Relaxed structures: Fd-3m LaMg2(100) on Pnma PdSi(101)

3 cells of LaMg2(100) on 4 of PdSi(101), with [001] along [1-1-1]; the film is strained by +3.6% and −4.8% in the plane and +0.5% along its normal. The learned potential PET-MAD placed the film on the substrate, for up to three pairs of terminations. DFT then relaxed up to 6 Å on each side of the interface, with the rest of the substrate held and the rest of the film rigid, and the same atoms of each slab alone.

The interface (18 La, 36 Mg, 48 Pd and 48 Si atoms), relaxed in r2SCAN+rVV10:
150
Lattice="3.4112 8.3156 0 -10.2335 8.3156 0 0 0 38.4" pbc="T T F"
Si -0.856 1.481 7.436
Pd -4.269 3.896 7.36
Pd -0.858 3.896 7.36
Pd -9.388 8.047 7.374
Pd -5.977 8.047 7.374
Pd -2.566 8.047 7.374
Pd 0.845 8.047 7.374
Si -7.678 9.797 7.436
Si -4.267 9.797 7.436
Si -0.856 9.797 7.436
Pd -7.68 12.211 7.36
Pd -4.269 12.211 7.36
Si -7.678 6.274 7.975
Si -4.267 6.274 7.975
Si -0.856 6.274 7.975
Si 2.555 6.274 7.975
Si -2.562 4.335 8.908
Si 0.849 4.335 8.908
Si -5.973 12.65 8.908
Si -2.562 12.65 8.908
Si -9.377 9.095 9.495
Si -5.966 9.095 9.495
Si -2.555 9.095 9.495
Si 0.856 9.095 9.495
Pd -0.848 2.489 9.815
Pd -7.671 10.804 9.815
Pd -4.26 10.804 9.815
Pd -0.848 10.804 9.815
Pd -5.972 6.646 9.854
Pd -2.561 6.646 9.854
Pd 0.851 6.646 9.854
Pd -5.972 14.962 9.854
Pd -2.558 4.231 11.367
Pd 0.853 4.231 11.367
Pd -7.676 8.419 11.359
Pd -4.265 8.419 11.359
Pd -0.854 8.419 11.359
Pd 2.557 8.419 11.359
Pd -5.969 12.547 11.367
Pd -2.558 12.547 11.367
Si -4.265 5.992 11.608
Si -0.854 5.992 11.608
Si -7.676 14.308 11.608
Si -4.265 14.308 11.608
Si -0.853 2.482 12.192
Si -7.675 10.797 12.192
Si -4.264 10.797 12.192
Si -0.853 10.797 12.192
Si -9.381 8.829 13.066
Si -5.97 8.829 13.066
Si -2.558 8.829 13.066
Si 0.853 8.828 13.066
Si -5.995 5.318 13.661
Si -2.513 5.271 13.683
Si 0.893 5.296 13.674
Si -6.053 13.63 13.694
Pd 0.871 2.869 13.918
Pd -4.245 7.031 13.851
Pd -7.715 7.086 13.882
Pd -0.825 7.055 13.877
Pd -5.995 11.221 13.908
Pd -2.556 11.234 13.922
Pd -2.554 2.871 13.95
Pd 2.537 7.085 13.96
Pd -5.926 8.785 15.403
Pd -2.569 8.791 15.408
Pd -4.349 13.004 15.413
Pd -0.725 4.616 15.467
Pd -4.246 4.658 15.511
Pd -9.389 8.825 15.522
Pd 0.818 8.795 15.498
Pd -7.742 13.028 15.546
Si -0.885 2.194 15.833
Si -7.706 10.584 15.765
Si -4.169 10.596 15.767
Si -0.915 10.592 15.827
Si -4.116 7.012 16.247
Si -1.053 6.993 16.285
Si -7.576 7.09 16.317
Si 2.527 7.132 16.485
Si -6.096 5.164 17.115
Si -2.42 5.072 17.192
Si -5.945 13.46 17.355
Si -5.855 10.016 17.472
Si 0.656 4.874 17.654
Si 0.493 9.827 17.813
Pd -5.744 7.462 17.91
Si -9.433 9.927 17.934
Pd -2.009 10.016 17.921
Pd -1.119 3.203 18.048
Pd 0.495 7.437 17.986
Pd -7.562 11.696 18.006
Pd -4.222 11.786 18.049
Pd -2.659 7.304 18.117
Pd -9.132 7.536 18.055
Si -4.066 9.337 18.98
La -4.312 4.049 19.17
La 2.43 6.39 19.686
Mg -3.863 14.144 19.713
La -7.077 9.129 19.997
Mg -0.963 8.715 20.057
Mg -1.48 1.649 20.196
Mg 1.048 3.254 20.193
Mg -5.931 12.173 20.199
Mg -4.174 7.194 20.429
La -1.31 5.444 20.571
La -3.427 10.496 21.589
La -9.322 7.941 21.77
Mg -4.722 5.154 22.536
Mg 0.912 7.973 22.509
Mg -0.134 10.75 22.473
Mg 1.947 5.146 22.662
Mg -5.861 7.878 22.829
Mg -7.035 10.793 22.777
La -4.81 13.52 23.286
La -0.199 2.501 23.471
La -2.437 7.856 23.569
Mg -2.768 4.495 24.796
Mg 0.077 5.881 24.803
Mg 2.918 7.267 24.796
Mg -7.882 8.653 24.803
Mg -5.042 10.039 24.796
Mg -2.197 11.425 24.803
La -5.323 6.58 25.951
La 0.362 9.351 25.951
La -7.597 12.123 25.951
Mg 0.373 1.036 26.978
Mg -0.789 3.798 26.977
Mg -1.901 6.58 26.978
Mg -3.063 9.342 26.977
Mg -4.175 12.123 26.978
Mg -5.338 14.886 26.977
La -4.192 3.801 28.102
La 1.493 6.573 28.102
La -6.467 9.345 28.102
Mg 1.183 3.112 29.149
Mg -6.777 5.884 29.149
Mg -1.091 8.656 29.149
Mg -1.605 1.718 29.151
Mg -3.879 7.262 29.151
Mg -6.153 12.806 29.151
La -1.349 5.185 30.243
La -9.308 7.957 30.243
La -3.623 10.729 30.243
Mg -4.774 5.174 31.212
Mg 2.078 5.202 31.216
Mg 0.911 7.946 31.212
Mg -5.882 7.973 31.216
Mg -7.048 10.718 31.212
Mg -0.197 10.745 31.216

The strained slab of Fd-3m LaMg2(100) alone (18 La and 36 Mg atoms), relaxed in r2SCAN+rVV10:
54
Lattice="3.4112 8.3156 0 -10.2335 8.3156 0 0 0 25.6" pbc="T T F"
La -4.23 3.816 6.914
La 2.031 6.847 6.969
La -7.106 9.095 6.979
Mg 1.105 3.369 7.742
Mg -4.037 7.264 7.71
Mg -1.011 8.692 7.712
Mg -6.154 12.582 7.737
Mg -1.524 1.854 7.754
Mg -6.932 5.779 7.758
La -9.333 7.987 8.926
La -1.444 5.331 9.024
La -3.597 10.634 9.02
Mg -4.813 5.193 9.983
Mg 2.057 5.246 9.987
Mg -5.967 7.946 9.974
Mg 0.929 8.01 9.971
Mg -7.096 10.71 9.989
Mg -0.227 10.763 9.982
La -2.517 7.974 10.935
La -0.22 2.477 10.985
La -4.82 13.472 10.982
Mg -2.803 4.513 12.187
Mg 0.042 5.899 12.195
Mg 2.882 7.284 12.187
Mg -7.917 8.671 12.195
Mg -5.077 10.056 12.187
Mg -2.232 11.442 12.195
La -5.359 6.597 13.343
La 0.327 9.369 13.343
La -7.633 12.141 13.343
Mg 0.338 1.054 14.369
Mg -0.825 3.816 14.368
Mg -1.936 6.598 14.369
Mg -3.099 9.36 14.368
Mg -4.21 12.141 14.369
Mg -5.373 14.903 14.368
La -4.228 3.819 15.494
La 1.457 6.591 15.494
La -6.502 9.363 15.494
Mg -1.64 1.736 16.542
Mg 1.147 3.13 16.54
Mg -6.812 5.902 16.54
Mg -3.914 7.28 16.542
Mg -1.127 8.674 16.54
Mg -6.188 12.824 16.542
La -1.384 5.203 17.634
La -9.344 7.975 17.634
La -3.658 10.747 17.634
Mg -4.809 5.192 18.603
Mg 2.042 5.219 18.607
Mg -5.917 7.991 18.607
Mg 0.876 7.963 18.603
Mg -7.083 10.735 18.603
Mg -0.232 10.763 18.607

The interface (18 La, 36 Mg, 48 Pd and 48 Si atoms), relaxed in r2SCAN+rVV10:
150
Lattice="3.4112 8.3156 0 -10.2335 8.3156 0 0 0 38.4" pbc="T T F"
Pd -4.269 3.896 7.285
Pd -0.858 3.896 7.285
Pd -9.388 8.047 7.298
Pd -5.977 8.047 7.298
Pd -2.566 8.047 7.298
Pd 0.845 8.047 7.298
Pd -7.68 12.211 7.285
Pd -4.269 12.211 7.285
Si -0.856 1.481 7.361
Si -7.678 9.797 7.361
Si -4.267 9.797 7.361
Si -0.856 9.797 7.361
Si -7.678 6.274 7.899
Si -4.267 6.274 7.899
Si -0.856 6.274 7.899
Si 2.555 6.274 7.899
Si -2.562 4.335 8.833
Si 0.849 4.335 8.833
Si -5.973 12.65 8.833
Si -2.562 12.65 8.833
Si -9.377 9.095 9.42
Si -5.966 9.095 9.42
Si -2.555 9.095 9.42
Si 0.856 9.095 9.42
Pd -0.848 2.489 9.74
Pd -7.671 10.804 9.74
Pd -4.26 10.804 9.74
Pd -0.848 10.804 9.74
Pd -5.972 6.646 9.778
Pd -2.561 6.646 9.778
Pd 0.851 6.646 9.778
Pd -5.972 14.962 9.778
Pd -2.558 4.231 11.291
Pd 0.853 4.231 11.291
Pd -7.676 8.419 11.283
Pd -4.265 8.419 11.283
Pd -0.854 8.419 11.283
Pd 2.557 8.419 11.283
Pd -5.969 12.547 11.291
Pd -2.558 12.547 11.291
Si -4.265 5.992 11.533
Si -0.854 5.992 11.533
Si -7.676 14.308 11.533
Si -4.265 14.308 11.533
Si -0.853 2.482 12.117
Si -7.675 10.797 12.117
Si -4.264 10.797 12.117
Si -0.853 10.797 12.117
Si -9.381 8.829 12.991
Si -5.97 8.829 12.991
Si -2.558 8.829 12.991
Si 0.853 8.828 12.991
Si -5.971 5.295 13.623
Si -2.559 5.33 13.573
Si 0.852 5.291 13.622
Si -5.981 13.629 13.577
Pd -2.57 2.9 13.838
Pd -7.652 7.058 13.826
Pd -4.286 7.073 13.85
Pd -0.832 7.068 13.824
Pd 2.534 7.061 13.829
Pd -5.974 11.199 13.841
Pd 0.863 2.896 13.851
Pd -2.553 11.221 13.861
Pd -9.367 8.766 15.339
Pd -4.192 4.676 15.406
Pd -0.905 4.666 15.365
Pd -5.987 8.806 15.431
Pd -2.531 8.8 15.387
Pd 0.842 8.813 15.394
Pd -7.618 12.999 15.392
Pd -4.366 12.994 15.392
Si -0.861 2.221 15.579
Si -4.269 10.537 15.609
Si -7.665 10.571 15.671
Si -0.855 10.589 15.729
Si -7.696 7.016 16.284
Si -0.744 6.994 16.278
Si 2.583 7.011 16.276
Si -4.318 7.061 16.335
Si -5.968 5.124 17.088
Si -2.58 4.98 17.318
Si 0.827 5.114 17.268
Si -6.023 13.361 17.426
Si -9.45 9.856 17.522
Si -2.512 9.789 17.652
Si 0.741 9.961 17.68
Pd -0.811 3.266 17.817
Pd -2.473 7.403 17.834
Si -5.884 9.912 17.754
Pd -4.112 11.592 17.802
Pd 0.938 7.467 17.929
Pd -7.876 11.615 17.863
Pd -5.975 15.838 17.901
Pd -6.085 7.466 18.01
Pd -1.047 11.666 18.04
Mg -4.129 6.211 19.391
Mg -7.758 9.208 19.537
Mg -0.812 8.467 19.591
Mg -0.962 1.025 19.654
Mg -3.373 13.316 19.655
Mg -6.084 11.829 19.771
La -1.141 4.953 20.146
La -3.714 9.69 20.42
La -6.052 14.96 20.672
Mg -6.008 7.211 21.623
Mg 1.024 7.304 21.711
Mg -4.678 4.453 21.757
Mg 0.018 10.119 21.829
Mg -8.241 12.623 21.771
Mg -6.949 10.045 22.125
La -2.435 7.284 22.699
La -4.709 12.784 22.874
La -0.114 1.647 22.968
Mg -2.677 3.837 23.93
Mg 0.097 5.189 23.896
Mg -2.16 10.683 23.908
Mg -7.84 7.835 23.987
Mg -4.923 9.25 23.984
Mg -7.314 14.824 23.98
La -5.271 5.84 25.16
La 0.414 8.612 25.16
La -7.545 11.384 25.16
Mg -0.73 3.067 26.211
Mg -1.859 5.839 26.215
Mg -9.819 8.611 26.215
Mg -3.004 8.61 26.211
Mg -4.133 11.383 26.215
Mg -5.278 14.154 26.211
La 1.546 5.839 27.205
La -6.413 8.611 27.205
La -0.728 11.382 27.205
Mg -3.859 6.535 28.377
Mg -1.011 7.912 28.376
Mg 1.826 9.307 28.377
Mg -8.971 10.684 28.376
Mg -6.133 12.079 28.377
Mg -3.286 13.456 28.376
La -1.299 4.454 29.562
La -3.573 9.998 29.562
La -5.847 15.542 29.562
Mg -4.652 4.462 30.582
Mg -5.906 7.211 30.586
Mg 1.033 7.234 30.582
Mg -6.926 10.006 30.582
Mg -0.221 9.982 30.586
Mg -8.18 12.754 30.586
La -0.163 1.664 31.339
La -2.438 7.208 31.339
La -4.712 12.752 31.339

The strained slab of Fd-3m LaMg2(100) alone (18 La and 36 Mg atoms), relaxed in r2SCAN+rVV10:
54
Lattice="3.4112 8.3156 0 -10.2335 8.3156 0 0 0 25.6" pbc="T T F"
Mg -3.878 6.553 6.952
Mg -1.019 7.873 6.952
Mg 1.807 9.323 6.951
Mg -8.976 10.644 6.95
Mg -6.154 12.1 6.951
Mg -3.293 13.419 6.952
La -1.311 4.437 8.08
La -3.586 9.984 8.079
La -5.86 15.529 8.083
Mg -4.702 4.443 9.08
Mg -5.883 7.22 9.078
Mg 0.983 7.214 9.082
Mg -6.975 9.987 9.081
Mg -0.197 9.991 9.078
Mg -8.157 12.762 9.079
La -0.176 1.675 9.976
La -2.452 7.223 9.976
La -4.725 12.765 9.975
Mg -2.715 3.753 11.244
Mg 0.092 5.139 11.243
Mg -7.866 7.912 11.244
Mg -4.989 9.298 11.245
Mg -2.182 10.684 11.243
Mg -7.264 14.84 11.245
La -5.287 5.833 12.405
La 0.399 8.605 12.405
La -7.561 11.377 12.405
Mg -0.745 3.06 13.456
Mg -1.875 5.832 13.46
Mg -9.834 8.604 13.46
Mg -3.019 8.604 13.456
Mg -4.149 11.376 13.46
Mg -5.293 14.147 13.456
La 1.531 5.832 14.45
La -6.428 8.604 14.45
La -0.743 11.376 14.45
Mg -3.875 6.528 15.622
Mg -1.027 7.905 15.621
Mg 1.811 9.3 15.622
Mg -8.986 10.677 15.621
Mg -6.149 12.072 15.622
Mg -3.301 13.449 15.621
La -1.314 4.448 16.807
La -3.588 9.991 16.807
La -5.862 15.535 16.807
Mg -4.667 4.455 17.826
Mg -5.921 7.204 17.831
Mg 1.018 7.227 17.826
Mg -6.941 9.999 17.826
Mg -0.236 9.976 17.831
Mg -8.196 12.748 17.831
La -0.179 1.658 18.584
La -2.453 7.201 18.584
La -4.727 12.745 18.584

The interface (18 La, 36 Mg, 48 Pd and 48 Si atoms), relaxed in r2SCAN+rVV10:
150
Lattice="3.4112 8.3156 0 -10.2335 8.3156 0 0 0 38.4" pbc="T T F"
Pd -4.269 3.896 7.049
Pd -0.858 3.896 7.049
Pd -7.68 12.211 7.049
Pd -4.269 12.211 7.049
Si -0.856 1.481 7.125
Pd -9.388 8.047 7.062
Pd -5.977 8.047 7.062
Pd -2.566 8.047 7.062
Pd 0.845 8.047 7.062
Si -7.678 9.797 7.125
Si -4.267 9.797 7.125
Si -0.856 9.797 7.125
Si -7.678 6.274 7.663
Si -4.267 6.274 7.663
Si -0.856 6.274 7.663
Si 2.555 6.274 7.663
Si -2.562 4.335 8.597
Si 0.849 4.335 8.597
Si -5.973 12.65 8.597
Si -2.562 12.65 8.597
Si -9.377 9.095 9.184
Si -5.966 9.095 9.184
Si -2.555 9.095 9.184
Si 0.856 9.095 9.184
Pd -0.848 2.489 9.503
Pd -5.972 6.646 9.542
Pd -2.561 6.646 9.542
Pd 0.851 6.646 9.542
Pd -7.671 10.804 9.503
Pd -4.26 10.804 9.503
Pd -0.848 10.804 9.503
Pd -5.972 14.962 9.542
Pd -7.676 8.419 11.047
Pd -4.265 8.419 11.047
Pd -0.854 8.419 11.047
Pd 2.557 8.419 11.047
Pd -2.558 4.231 11.055
Pd 0.853 4.231 11.055
Pd -5.969 12.547 11.055
Pd -2.558 12.547 11.055
Si -4.265 5.992 11.297
Si -0.854 5.992 11.297
Si -7.676 14.308 11.297
Si -4.265 14.308 11.297
Si -0.853 2.482 11.881
Si -7.675 10.797 11.881
Si -4.264 10.797 11.881
Si -0.853 10.797 11.881
Si -9.381 8.829 12.754
Si -5.97 8.829 12.754
Si -2.558 8.829 12.754
Si 0.853 8.828 12.754
Si -5.968 5.337 13.313
Si -2.567 5.302 13.384
Si 0.875 5.294 13.369
Si -6.004 13.615 13.386
Pd -2.565 2.905 13.613
Pd 0.862 2.881 13.627
Pd -7.714 7.096 13.562
Pd -4.255 7.066 13.614
Pd -0.845 7.055 13.555
Pd 2.575 7.073 13.638
Pd -5.981 11.221 13.622
Pd -2.562 11.218 13.592
Pd 0.844 8.747 15.14
Pd -5.97 8.829 15.143
Pd -2.568 8.817 15.124
Pd -4.191 12.987 15.109
Pd -0.821 4.622 15.154
Pd -4.346 4.69 15.17
Pd -9.408 8.873 15.224
Pd -7.737 13.023 15.216
Si -4.248 10.559 15.416
Si -0.885 10.578 15.376
Si -0.923 2.235 15.499
Si -7.643 10.61 15.484
Si -0.756 6.929 15.93
Si -7.744 7.028 15.942
Si -4.27 7.096 16.118
Si 2.552 7.086 16.176
Si -5.84 13.445 16.904
Si -2.662 5.085 16.991
Si -5.963 5.152 17.017
Si 0.702 4.906 17.239
Si 0.541 9.841 17.312
Si -2.617 9.841 17.457
Si -5.877 9.882 17.483
Si -9.244 10.011 17.544
Pd -6.191 7.546 17.63
Pd -2.325 7.458 17.562
Pd -1.17 3.269 17.725
Pd -9.205 7.59 17.744
Pd -4.218 11.622 17.704
Pd -7.425 11.697 17.73
Pd -0.991 11.69 17.709
Pd 0.633 7.364 17.8
Mg -7.49 14.21 18.911
Mg 2.357 9.047 19.03
Mg -4.209 7.771 19.236
Mg -1.45 5.822 19.515
La -4.026 14.067 19.663
La -0.959 9.329 19.942
La 0.827 3.363 20.093
Mg -6.745 9.28 20.224
Mg -4.173 4.438 20.443
Mg -4.051 10.733 20.573
Mg 1.197 6.912 21.01
Mg -9.546 8.092 20.967
La -6.479 13.012 22.104
La -1.834 2.03 22.223
La -4.023 7.43 22.349
Mg -2.98 13.014 22.913
Mg -7.48 7.463 22.992
Mg -0.683 7.573 23.139
Mg -8.659 10.23 23.092
Mg -1.856 10.343 23.078
Mg 0.405 4.796 23.158
La -5.25 10.289 23.871
La -3.004 4.76 23.96
La 2.721 7.505 24.105
Mg -0.398 2.662 25.284
Mg -5.517 6.819 25.292
Mg -2.672 8.205 25.284
Mg 0.169 9.591 25.292
Mg -7.791 12.363 25.292
Mg -4.946 13.749 25.284
La -0.118 6.131 26.386
La -8.078 8.903 26.386
La -2.392 11.675 26.386
Mg -2.39 3.347 27.452
Mg -3.527 6.104 27.466
Mg -4.664 8.891 27.452
Mg 2.159 8.876 27.466
Mg -5.801 11.648 27.466
Mg -6.938 14.434 27.452
La 1.039 3.357 28.524
La -6.921 6.129 28.524
La -1.236 8.901 28.524
Mg -1.488 5.377 29.645
Mg -9.447 8.149 29.645
Mg -3.762 10.921 29.645
Mg -4.395 4.041 29.732
Mg 1.29 6.813 29.732
Mg -6.669 9.585 29.732
La -1.726 1.989 30.588
La -4 7.532 30.588
La -6.274 13.076 30.588
Mg 0.694 4.312 31.568
Mg -7.265 7.084 31.568
Mg -1.58 9.856 31.568

The strained slab of Fd-3m LaMg2(100) alone (18 La and 36 Mg atoms), relaxed in r2SCAN+rVV10:
54
Lattice="3.4112 8.3156 0 -10.2335 8.3156 0 0 0 25.92" pbc="T T F"
Mg 2.182 9.086 6.554
Mg -6.981 14.378 6.582
Mg -4.383 8.304 6.736
La 0.963 3.447 7.574
La -7.071 6.136 7.562
La -1.107 9.127 7.556
Mg -3.867 11.013 8.447
Mg -4.404 4.186 8.516
Mg -1.69 5.639 8.463
Mg -6.65 9.611 8.515
Mg 1.19 6.876 8.552
Mg -9.487 8.29 8.577
La -1.872 2.061 9.683
La -6.429 13.101 9.72
La -4.165 7.592 9.819
Mg 0.378 4.817 10.733
Mg -8.693 10.382 10.743
Mg -1.86 10.377 10.745
Mg -3.039 13.123 10.744
Mg -7.557 7.576 10.784
Mg -0.753 7.615 10.761
La -3.028 4.815 11.801
La 2.654 7.612 11.798
La -5.277 10.393 11.821
Mg -0.451 2.744 12.987
Mg -5.57 6.902 12.995
Mg -2.725 8.288 12.987
Mg 0.116 9.674 12.995
Mg -7.844 12.446 12.995
Mg -4.999 13.832 12.987
La -0.171 6.214 14.089
La -8.13 8.986 14.089
La -2.445 11.757 14.089
Mg -2.443 3.429 15.155
Mg -3.58 6.187 15.169
Mg -4.717 8.973 15.155
Mg 2.105 8.959 15.169
Mg -5.854 11.731 15.169
Mg -6.991 14.517 15.155
La 0.986 3.44 16.227
La -6.974 6.212 16.227
La -1.288 8.983 16.227
Mg -1.541 5.46 17.348
Mg -9.5 8.232 17.348
Mg -3.815 11.004 17.348
Mg -4.448 4.124 17.435
Mg 1.237 6.896 17.435
Mg -6.722 9.667 17.435
La -1.779 2.071 18.292
La -4.053 7.615 18.292
La -6.327 13.159 18.292
Mg 0.641 4.395 19.271
Mg -7.318 7.167 19.271
Mg -1.633 9.939 19.271
